Relaxed structures from a DFT study of Cl substituting for Al at the metastable form of the coincidence interface of RuAl(110) with O-terminated α-quartz SiO2(0001)

They can include metastable forms and reference structures, such as a clean host or a free molecule. Learned potentials proposed many of the starting structures, and made any amorphous part.

A slab (Al65ClO72Ru66Si30, net moment 5.1 μB), relaxed in r2SCAN with the first 38 atoms held:
234
Lattice="0 8.4365 0 -14.9137 0 0 0 0 36.83" pbc="T T F"
Si -7.109 1.477 15.143
Si -12.149 1.539 15.18
Si -4.589 5.694 15.153
Si -9.642 5.775 15.157
Si -14.53 5.957 15.245
Si -2.191 1.655 15.305
O -5.841 2.028 15.995
O -3.254 6.054 16.011
O -13.243 0.809 16.136
O -10.845 1.827 16.102
O -10.687 4.999 16.139
O -5.65 5.104 16.231
O -13.221 6.101 16.18
O -8.434 6.204 16.172
O -8.008 0.705 16.287
O -0.905 1.721 16.315
O -3.345 1.263 16.419
O -0.666 5.483 16.441
Al -2.251 5.518 17.443
Al -5.066 1.272 17.483
Al -14.29 1.354 17.501
Ru -9.938 3.483 17.603
Ru -6.444 3.463 17.618
Al -10.987 1.09 17.748
Al -8.128 5.328 17.744
Al -11.145 5.762 17.732
Ru -9.379 7.643 17.661
Ru -12.75 7.711 17.687
Ru -3.587 7.673 17.713
Al -8.199 1.656 17.82
Ru -0.695 3.489 17.815
Al -14.022 5.457 17.786
Ru -6.732 7.784 17.778
Al -2.129 1.328 17.915
Ru -3.637 3.45 17.902
Al -5.231 5.747 17.865
Ru -0.716 7.587 17.907
Ru -12.616 3.34 17.99
O -3.821 2.892 6.539
O -10.697 7.764 6.499
O -8.73 2.829 6.588
O -1.263 7.032 6.573
O -6.329 7.069 6.592
O -13.501 3.029 6.669
O -4.758 2.113 7.599
O -12.023 5.123 7.562
O -2.283 6.342 7.617
O -9.628 2.009 7.651
O -7.225 6.281 7.682
O -12.547 6.458 7.764
Si -13.149 3.913 7.931
Si -11.302 7.563 7.981
Si -8.736 3.276 8.14
Si -3.821 3.35 8.089
Si -6.301 7.539 8.137
Si -1.307 7.548 8.105
O -1.893 0.548 8.483
O -12.094 0.376 8.634
O -4.467 4.713 8.588
O -6.962 0.453 8.655
O -9.455 4.585 8.672
O -14.401 4.665 8.666
O -12.457 2.996 9.1
O -7.485 2.983 9.124
O -2.606 3.001 9.09
O -10.189 7.08 9.074
O -5.051 7.221 9.111
O -0.147 7.215 9.167
Si -12.057 1.57 9.707
Si -2.03 1.615 9.683
Si -4.547 5.823 9.748
Si -6.997 1.594 9.787
Si -14.495 5.815 9.77
Si -9.589 5.758 9.759
O -10.559 1.693 10.328
O -0.613 1.909 10.382
O -8.134 6.031 10.435
O -5.543 1.827 10.461
O -13.072 6.062 10.488
O -3.117 6.085 10.458
O -3.046 1.03 10.81
O -8.038 1.142 10.942
O -13.062 1.203 10.948
O -5.605 5.308 10.86
O -0.61 5.371 10.947
O -10.581 5.279 10.955
Si -9.539 1.323 11.507
Si -4.47 1.254 11.524
Si -7.06 5.506 11.522
Si -14.528 1.446 11.557
Si -12.03 5.561 11.597
Si -2.06 5.598 11.58
O -4.973 8.287 12.148
O -7.489 4.095 12.196
O -2.527 4.179 12.199
O -9.948 8.375 12.236
O -0.193 0.1 12.255
O -12.524 4.219 12.346
O -9.569 2.527 12.596
O -4.301 2.311 12.748
O -14.515 2.57 12.732
O -6.953 6.622 12.693
O -11.962 6.725 12.718
O -2 6.704 12.778
Si -8.537 3.542 13.297
Si -3.447 3.535 13.341
Si -5.948 7.715 13.303
Si -10.984 7.83 13.34
Si -13.545 3.64 13.443
Si -1.098 7.883 13.409
O -6.798 0.495 13.923
O -11.863 0.619 13.9
O -4.43 4.652 13.943
O -9.295 4.821 13.919
O -14.432 4.823 14.111
O -2.048 0.527 14.165
O -7.825 2.78 14.525
O -5.089 7.086 14.511
O -2.516 3.05 14.592
O -10.2 7.173 14.587
O -0.129 7.316 14.581
O -12.749 2.947 14.666
Ru -6.614 1.347 19.706
Ru -12.63 1.456 19.654
Ru -3.617 5.543 19.722
Ru -9.62 5.591 19.742
Ru -0.725 5.644 19.75
Ru -0.627 1.336 19.805
Ru -9.634 1.361 19.781
Ru -3.712 1.394 19.792
Al -8.133 3.477 19.764
Ru -12.595 5.539 19.768
Ru -6.674 5.6 19.783
Al -11.117 7.684 19.751
Al -5.127 7.687 19.806
Al -14.215 3.524 19.938
Al -10.999 3.502 19.916
Al -5.22 3.501 19.857
Al -2.125 3.453 19.9
Al -14.035 7.694 19.859
Al -8.156 7.698 19.858
Al -2.236 7.738 19.887
Al -8.109 1.348 21.874
Al -14.081 1.368 21.925
Al -11.142 1.38 21.882
Al -5.176 1.375 21.911
Al -2.173 1.359 21.907
Ru -12.61 3.484 21.934
Ru -9.588 3.466 21.941
Ru -6.668 3.484 21.915
Ru -3.664 3.47 21.935
Al -14.118 5.592 21.905
Al -11.103 5.576 21.902
Al -8.153 5.605 21.902
Al -5.13 5.576 21.877
Al -2.182 5.592 21.923
Ru -12.59 7.691 21.895
Ru -9.65 7.702 21.902
Ru -6.63 7.687 21.914
Ru -3.677 7.697 21.929
Ru -0.672 7.696 21.932
Ru -0.697 3.475 21.985
Ru -12.608 1.366 24.014
Ru -9.632 1.379 23.997
Ru -6.643 1.37 24.016
Ru -3.659 1.367 24.029
Ru -0.688 1.37 24.036
Al -11.13 3.48 24.039
Al -5.148 3.471 24.034
Ru -12.624 5.584 24.013
Ru -9.622 5.573 24.019
Ru -6.626 5.576 24.011
Ru -3.666 5.583 24.032
Ru -0.689 5.578 24.038
Al -14.096 7.695 24.033
Al -11.133 7.69 24.019
Al -8.148 7.692 23.995
Al -5.146 7.695 24.023
Al -2.166 7.693 24.039
Al -14.091 3.475 24.071
Al -8.119 3.477 24.059
Al -2.19 3.473 24.085
Al -14.114 1.368 26.115
Al -11.126 1.378 26.086
Al -8.131 1.355 26.066
Al -5.146 1.369 26.118
Al -14.137 5.584 26.142
Al -11.128 5.576 26.072
Al -8.091 5.593 26.094
Ru -9.66 7.689 26.113
Ru -6.631 7.692 26.093
Ru -3.665 7.688 26.127
Al -2.181 1.364 26.156
Ru -12.598 3.477 26.181
Ru -9.574 3.483 26.197
Ru -6.662 3.468 26.196
Ru -3.689 3.479 26.176
Ru -0.684 3.474 26.186
Al -5.157 5.578 26.157
Al -2.179 5.585 26.177
Ru -12.622 7.696 26.156
Ru -0.672 7.687 26.152
Al -8.164 7.728 28.048
Ru -9.654 1.344 28.199
Ru -6.661 1.36 28.222
Al -2.169 3.422 28.185
Al -14.115 3.51 28.245
Ru -12.567 5.564 28.223
Ru -9.653 5.629 28.192
Al -5.133 7.638 28.165
Al -14.092 7.674 28.224
Al -2.187 7.735 28.15
Ru -12.595 1.401 28.266
Al -10.99 3.479 28.277
Al -5.206 3.515 28.28
Ru -6.674 5.633 28.327
Ru -3.624 5.603 28.298
Al -11.22 7.711 28.271
Ru -0.645 1.34 28.37
Ru -3.727 1.373 28.367
Ru -8.088 3.484 28.41
Ru -0.721 5.643 28.45
Al -5.276 0.937 30.228
Al -2.19 1.384 30.167
Al -8.202 1.533 30.221
Cl -2.29 4.901 30.244
Ru -6.985 7.57 30.156
Ru -9.54 7.702 30.237
Ru -11.052 1.302 30.268
Al -14.02 1.696 30.291
Ru -12.368 3.491 30.321
Al -8.321 5.263 30.277
Al -13.879 5.412 30.266
Ru -11.039 5.701 30.259

A slab (Al65ClO72Ru66Si30, net moment 6.8 μB), relaxed in r2SCAN with the first 38 atoms held:
234
Lattice="0 8.4365 0 -14.9137 0 0 0 0 36.83" pbc="T T F"
Si -7.109 1.477 15.143
Si -12.149 1.539 15.18
Si -4.589 5.694 15.153
Si -9.642 5.775 15.157
Si -14.53 5.957 15.245
Si -2.191 1.655 15.305
O -5.841 2.028 15.995
O -3.254 6.054 16.011
O -13.243 0.809 16.136
O -10.845 1.827 16.102
O -10.687 4.999 16.139
O -5.65 5.104 16.231
O -13.221 6.101 16.18
O -8.434 6.204 16.172
O -8.008 0.705 16.287
O -0.905 1.721 16.315
O -3.345 1.263 16.419
O -0.666 5.483 16.441
Al -2.251 5.518 17.443
Al -5.066 1.272 17.483
Al -14.29 1.354 17.501
Ru -9.938 3.483 17.603
Ru -6.444 3.463 17.618
Al -10.987 1.09 17.748
Al -8.128 5.328 17.744
Al -11.145 5.762 17.732
Ru -9.379 7.643 17.661
Ru -12.75 7.711 17.687
Ru -3.587 7.673 17.713
Al -8.199 1.656 17.82
Ru -0.695 3.489 17.815
Al -14.022 5.457 17.786
Ru -6.732 7.784 17.778
Al -2.129 1.328 17.915
Ru -3.637 3.45 17.902
Al -5.231 5.747 17.865
Ru -0.716 7.587 17.907
Ru -12.616 3.34 17.99
O -3.821 2.892 6.539
O -10.695 7.763 6.499
O -8.73 2.832 6.587
O -1.264 7.031 6.573
O -6.331 7.067 6.593
O -13.501 3.03 6.668
O -9.628 2.01 7.648
O -4.758 2.113 7.599
O -12.022 5.123 7.562
O -2.284 6.342 7.618
O -7.226 6.279 7.684
O -12.546 6.458 7.764
Si -13.149 3.914 7.931
Si -11.302 7.563 7.981
Si -8.736 3.277 8.14
Si -3.821 3.349 8.089
Si -6.303 7.538 8.138
Si -1.307 7.548 8.105
O -1.893 0.548 8.483
O -12.093 0.377 8.633
O -4.468 4.713 8.589
O -6.962 0.452 8.655
O -9.456 4.584 8.674
O -14.401 4.665 8.665
O -12.457 2.996 9.1
O -7.485 2.982 9.123
O -2.606 3.001 9.09
O -10.189 7.08 9.074
O -5.051 7.221 9.111
O -0.147 7.215 9.167
Si -12.057 1.57 9.706
Si -2.03 1.615 9.683
Si -4.547 5.822 9.748
Si -6.997 1.593 9.787
Si -14.495 5.814 9.769
Si -9.589 5.758 9.76
O -10.559 1.694 10.327
O -0.614 1.909 10.382
O -8.134 6.031 10.435
O -5.543 1.826 10.461
O -13.072 6.062 10.487
O -3.117 6.084 10.458
O -3.046 1.03 10.809
O -8.038 1.141 10.942
O -13.062 1.203 10.947
O -5.604 5.308 10.861
O -0.61 5.371 10.948
O -10.581 5.28 10.956
Si -9.539 1.323 11.506
Si -4.47 1.254 11.524
Si -7.06 5.505 11.523
Si -14.528 1.446 11.556
Si -12.03 5.562 11.597
Si -2.06 5.598 11.58
O -4.973 8.287 12.148
O -7.489 4.095 12.196
O -2.527 4.18 12.2
O -9.949 8.375 12.235
O -0.193 0.1 12.255
O -12.524 4.219 12.346
O -9.568 2.526 12.596
O -4.301 2.311 12.748
O -14.515 2.57 12.732
O -6.953 6.621 12.694
O -11.963 6.725 12.718
O -2 6.704 12.778
Si -8.537 3.542 13.297
Si -3.448 3.535 13.341
Si -5.948 7.715 13.303
Si -10.984 7.83 13.34
Si -13.544 3.64 13.443
Si -1.098 7.883 13.409
O -6.798 0.495 13.923
O -11.862 0.62 13.9
O -4.43 4.652 13.942
O -9.295 4.821 13.919
O -14.431 4.823 14.111
O -2.048 0.527 14.165
O -7.825 2.78 14.526
O -5.09 7.087 14.512
O -2.517 3.05 14.593
O -10.2 7.173 14.587
O -0.129 7.316 14.581
O -12.749 2.947 14.667
Ru -6.612 1.346 19.706
Ru -12.63 1.455 19.654
Ru -3.616 5.541 19.721
Ru -9.619 5.591 19.74
Ru -0.627 1.334 19.805
Ru -9.633 1.36 19.781
Ru -3.713 1.391 19.791
Al -8.132 3.476 19.764
Ru -12.595 5.538 19.767
Ru -6.673 5.599 19.782
Ru -0.727 5.64 19.751
Al -11.118 7.683 19.752
Al -5.125 7.685 19.807
Al -2.125 3.449 19.901
Al -14.217 3.522 19.938
Al -10.999 3.501 19.915
Al -5.219 3.5 19.858
Al -14.037 7.692 19.859
Al -8.155 7.698 19.858
Al -2.236 7.737 19.888
Al -8.101 1.346 21.874
Al -14.085 1.367 21.925
Al -11.146 1.378 21.882
Al -5.169 1.373 21.916
Al -2.176 1.357 21.903
Ru -12.611 3.483 21.932
Ru -9.586 3.463 21.94
Ru -6.666 3.482 21.916
Ru -3.664 3.469 21.937
Al -14.119 5.59 21.902
Al -11.099 5.576 21.896
Al -8.155 5.604 21.898
Al -5.128 5.576 21.875
Al -2.183 5.591 21.931
Ru -12.593 7.689 21.896
Ru -9.649 7.703 21.902
Ru -6.628 7.686 21.915
Ru -3.675 7.693 21.932
Ru -0.674 7.693 21.935
Ru -0.698 3.474 21.987
Ru -12.616 1.365 24.016
Ru -9.627 1.378 23.984
Ru -6.632 1.369 24.023
Ru -3.653 1.366 24.035
Ru -0.694 1.375 24.035
Al -11.13 3.477 24.035
Al -5.143 3.469 24.035
Ru -12.618 5.584 24.001
Ru -9.623 5.571 24.017
Ru -6.631 5.573 24.001
Ru -3.672 5.586 24.039
Ru -0.686 5.58 24.041
Al -14.103 7.695 24.039
Al -11.133 7.69 24.014
Al -8.142 7.691 23.996
Al -5.142 7.696 24.027
Al -2.167 7.686 24.045
Al -14.092 3.473 24.071
Al -8.115 3.474 24.059
Al -2.193 3.481 24.088
Al -14.141 1.367 26.133
Al -11.112 1.379 26.06
Al -8.131 1.352 26.052
Al -14.11 5.591 26.109
Al -11.136 5.577 26.076
Al -8.088 5.591 26.09
Al -5.169 5.577 26.127
Ru -12.62 7.699 26.149
Ru -9.659 7.685 26.104
Ru -6.624 7.691 26.098
Ru -3.664 7.708 26.146
Al -5.121 1.369 26.155
Al -2.176 1.371 26.182
Ru -12.596 3.477 26.177
Ru -9.572 3.486 26.191
Ru -6.654 3.464 26.199
Ru -3.688 3.466 26.184
Ru -0.683 3.475 26.186
Al -2.191 5.586 26.165
Ru -0.685 7.707 26.164
Al -8.167 7.718 28.039
Ru -9.648 1.343 28.18
Ru -12.563 1.396 28.207
Ru -6.672 1.352 28.198
Al -14.112 3.447 28.239
Al -2.173 3.535 28.187
Ru -9.657 5.628 28.189
Al -2.211 7.645 28.187
Al -14.088 7.716 28.213
Al -5.116 7.679 28.195
Al -10.986 3.486 28.272
Al -5.203 3.463 28.305
Ru -12.585 5.557 28.251
Ru -6.662 5.631 28.326
Ru -3.733 5.556 28.306
Ru -0.636 5.613 28.348
Al -11.217 7.694 28.26
Ru -0.716 1.309 28.439
Ru -8.09 3.498 28.401
Ru -3.629 1.357 28.484
Al -2.223 5.553 30.138
Al -5.384 0.959 30.215
Ru -11.041 1.287 30.249
Al -8.216 1.537 30.206
Ru -7.01 7.549 30.157
Ru -9.549 7.685 30.231
Al -13.851 1.543 30.255
Cl -2.131 1.981 30.321
Ru -12.372 3.489 30.31
Al -8.334 5.249 30.279
Al -14.024 5.28 30.268
Ru -11.05 5.682 30.258

A slab (Al65ClO72Ru66Si30, net moment 3.8 μB), relaxed in r2SCAN with the first 38 atoms held:
234
Lattice="0 8.4365 0 -14.9137 0 0 0 0 36.83" pbc="T T F"
Si -7.109 1.477 15.143
Si -12.149 1.539 15.18
Si -4.589 5.694 15.153
Si -9.642 5.775 15.157
Si -14.53 5.957 15.245
Si -2.191 1.655 15.305
O -5.841 2.028 15.995
O -3.254 6.054 16.011
O -13.243 0.809 16.136
O -10.845 1.827 16.102
O -10.687 4.999 16.139
O -5.65 5.104 16.231
O -13.221 6.101 16.18
O -8.434 6.204 16.172
O -8.008 0.705 16.287
O -0.905 1.721 16.315
O -3.345 1.263 16.419
O -0.666 5.483 16.441
Al -2.251 5.518 17.443
Al -5.066 1.272 17.483
Al -14.29 1.354 17.501
Ru -9.938 3.483 17.603
Ru -6.444 3.463 17.618
Al -10.987 1.09 17.748
Al -8.128 5.328 17.744
Al -11.145 5.762 17.732
Ru -9.379 7.643 17.661
Ru -12.75 7.711 17.687
Ru -3.587 7.673 17.713
Al -8.199 1.656 17.82
Ru -0.695 3.489 17.815
Al -14.022 5.457 17.786
Ru -6.732 7.784 17.778
Al -2.129 1.328 17.915
Ru -3.637 3.45 17.902
Al -5.231 5.747 17.865
Ru -0.716 7.587 17.907
Ru -12.616 3.34 17.99
Cl -14.408 3.873 5.518
O -3.781 2.93 6.522
O -10.611 7.738 6.509
O -8.694 2.924 6.552
O -6.329 7.038 6.599
O -1.233 7.051 6.565
O -13.594 2.999 6.726
O -4.742 2.136 7.549
O -12.032 5.112 7.534
O -9.613 2.072 7.573
O -2.264 6.345 7.586
O -7.225 6.261 7.696
O -12.554 6.453 7.79
Si -11.272 7.542 7.938
Si -13.137 3.953 7.975
Si -8.719 3.313 8.119
Si -3.815 3.363 8.079
Si -6.311 7.53 8.138
Si -1.303 7.551 8.102
O -1.893 0.548 8.479
O -12.094 0.349 8.6
O -6.961 0.456 8.633
O -4.462 4.722 8.585
O -9.456 4.593 8.691
O -14.408 4.658 8.684
O -12.444 2.944 9.021
O -7.476 2.986 9.104
O -2.609 3 9.085
O -10.2 7.084 9.097
O -5.056 7.224 9.112
O -0.149 7.214 9.169
Si -12.051 1.528 9.676
Si -2.036 1.614 9.683
Si -6.999 1.596 9.769
Si -14.495 5.824 9.787
Si -9.587 5.77 9.774
Si -4.55 5.827 9.751
O -10.564 1.684 10.307
O -5.544 1.823 10.445
O -0.618 1.911 10.375
O -8.129 6.04 10.444
O -13.07 6.046 10.495
O -3.115 6.091 10.452
O -3.052 1.027 10.804
O -8.043 1.143 10.921
O -13.069 1.206 10.916
O -5.603 5.307 10.862
O -10.575 5.276 10.97
O -0.616 5.372 10.95
Si -9.542 1.324 11.491
Si -4.479 1.254 11.518
Si -14.528 1.446 11.548
Si -7.058 5.506 11.529
Si -12.022 5.563 11.61
Si -2.068 5.602 11.583
O -4.979 8.287 12.141
O -0.191 0.1 12.245
O -7.488 4.093 12.194
O -2.535 4.183 12.195
O -9.949 8.379 12.227
O -12.518 4.219 12.353
O -9.571 2.532 12.575
O -4.308 2.314 12.737
O -14.507 2.571 12.719
O -6.949 6.617 12.701
O -11.967 6.736 12.718
O -2.003 6.71 12.774
Si -8.542 3.541 13.293
Si -3.454 3.535 13.34
Si -5.945 7.716 13.305
Si -10.98 7.836 13.339
Si -13.545 3.64 13.446
Si -1.094 7.886 13.407
O -6.796 0.496 13.921
O -11.859 0.627 13.895
O -4.434 4.652 13.94
O -9.298 4.819 13.917
O -14.435 4.823 14.107
O -2.043 0.531 14.159
O -7.832 2.773 14.517
O -5.08 7.089 14.508
O -2.519 3.047 14.584
O -10.195 7.173 14.579
O -0.123 7.315 14.572
O -12.753 2.946 14.668
Ru -6.614 1.346 19.706
Ru -12.629 1.455 19.652
Ru -3.616 5.54 19.72
Ru -9.619 5.59 19.741
Ru -0.627 1.334 19.804
Ru -9.634 1.36 19.781
Ru -3.715 1.392 19.788
Al -8.133 3.476 19.766
Ru -12.594 5.538 19.767
Ru -6.674 5.599 19.783
Ru -0.726 5.641 19.752
Al -11.116 7.683 19.754
Al -5.128 7.684 19.807
Al -14.216 3.523 19.939
Al -10.999 3.501 19.917
Al -5.221 3.5 19.858
Al -2.123 3.45 19.901
Al -14.034 7.692 19.859
Al -8.156 7.698 19.86
Al -2.236 7.737 19.886
Al -8.104 1.346 21.874
Al -14.076 1.367 21.919
Al -11.143 1.379 21.882
Al -5.177 1.374 21.909
Al -2.177 1.357 21.898
Ru -12.609 3.484 21.935
Ru -9.585 3.464 21.943
Ru -6.668 3.484 21.918
Ru -3.665 3.469 21.935
Al -14.117 5.59 21.902
Al -11.097 5.576 21.898
Al -8.157 5.605 21.901
Al -5.13 5.576 21.873
Al -2.182 5.591 21.927
Ru -12.59 7.689 21.898
Ru -9.649 7.704 21.907
Ru -6.63 7.685 21.917
Ru -3.677 7.694 21.929
Ru -0.671 7.694 21.931
Ru -0.697 3.472 21.988
Ru -12.612 1.365 24.017
Ru -9.628 1.376 23.991
Ru -6.636 1.371 24.023
Ru -3.664 1.363 24.019
Ru -0.686 1.371 24.018
Al -11.126 3.477 24.039
Al -5.145 3.469 24.034
Ru -12.615 5.583 24.003
Ru -9.623 5.573 24.025
Ru -6.631 5.573 24.005
Ru -3.671 5.587 24.034
Ru -0.686 5.581 24.037
Al -14.098 7.694 24.04
Al -11.133 7.691 24.026
Al -8.143 7.692 24.005
Al -5.146 7.695 24.03
Al -2.167 7.687 24.036
Al -14.089 3.474 24.072
Al -8.119 3.475 24.066
Al -2.196 3.479 24.081
Al -14.139 1.366 26.121
Al -11.116 1.376 26.069
Al -8.13 1.352 26.058
Al -5.121 1.364 26.145
Al -2.181 1.372 26.11
Al -14.106 5.586 26.107
Al -11.138 5.578 26.084
Al -8.087 5.59 26.098
Al -5.166 5.577 26.126
Ru -9.657 7.686 26.123
Ru -6.623 7.69 26.107
Ru -3.651 7.687 26.138
Ru -12.591 3.474 26.18
Ru -9.575 3.484 26.206
Ru -6.653 3.464 26.202
Ru -3.69 3.474 26.175
Ru -0.69 3.482 26.172
Al -2.194 5.575 26.174
Ru -12.626 7.699 26.162
Ru -0.692 7.688 26.153
Al -8.16 7.712 28.063
Ru -9.655 1.345 28.194
Ru -6.673 1.349 28.204
Ru -12.575 1.399 28.23
Al -14.122 3.459 28.215
Al -2.158 3.481 28.244
Ru -9.658 5.627 28.198
Al -14.105 7.729 28.22
Al -5.097 7.678 28.189
Al -2.217 7.685 28.239
Ru -0.735 1.34 28.302
Ru -3.623 1.386 28.328
Al -10.992 3.488 28.289
Al -5.204 3.451 28.309
Ru -3.724 5.542 28.313
Ru -12.593 5.561 28.263
Ru -6.641 5.63 28.323
Ru -0.638 5.622 28.331
Al -11.224 7.694 28.278
Ru -8.079 3.495 28.409
Al -2.2 5.578 30.139
Al -5.225 0.992 30.166
Ru -11.06 1.283 30.241
Al -8.202 1.529 30.207
Al -14.063 1.634 30.2
Ru -6.95 7.596 30.159
Ru -9.542 7.691 30.234
Ru -12.406 3.463 30.313
Al -14.041 5.279 30.267
Al -8.3 5.293 30.266
Ru -11.052 5.668 30.259
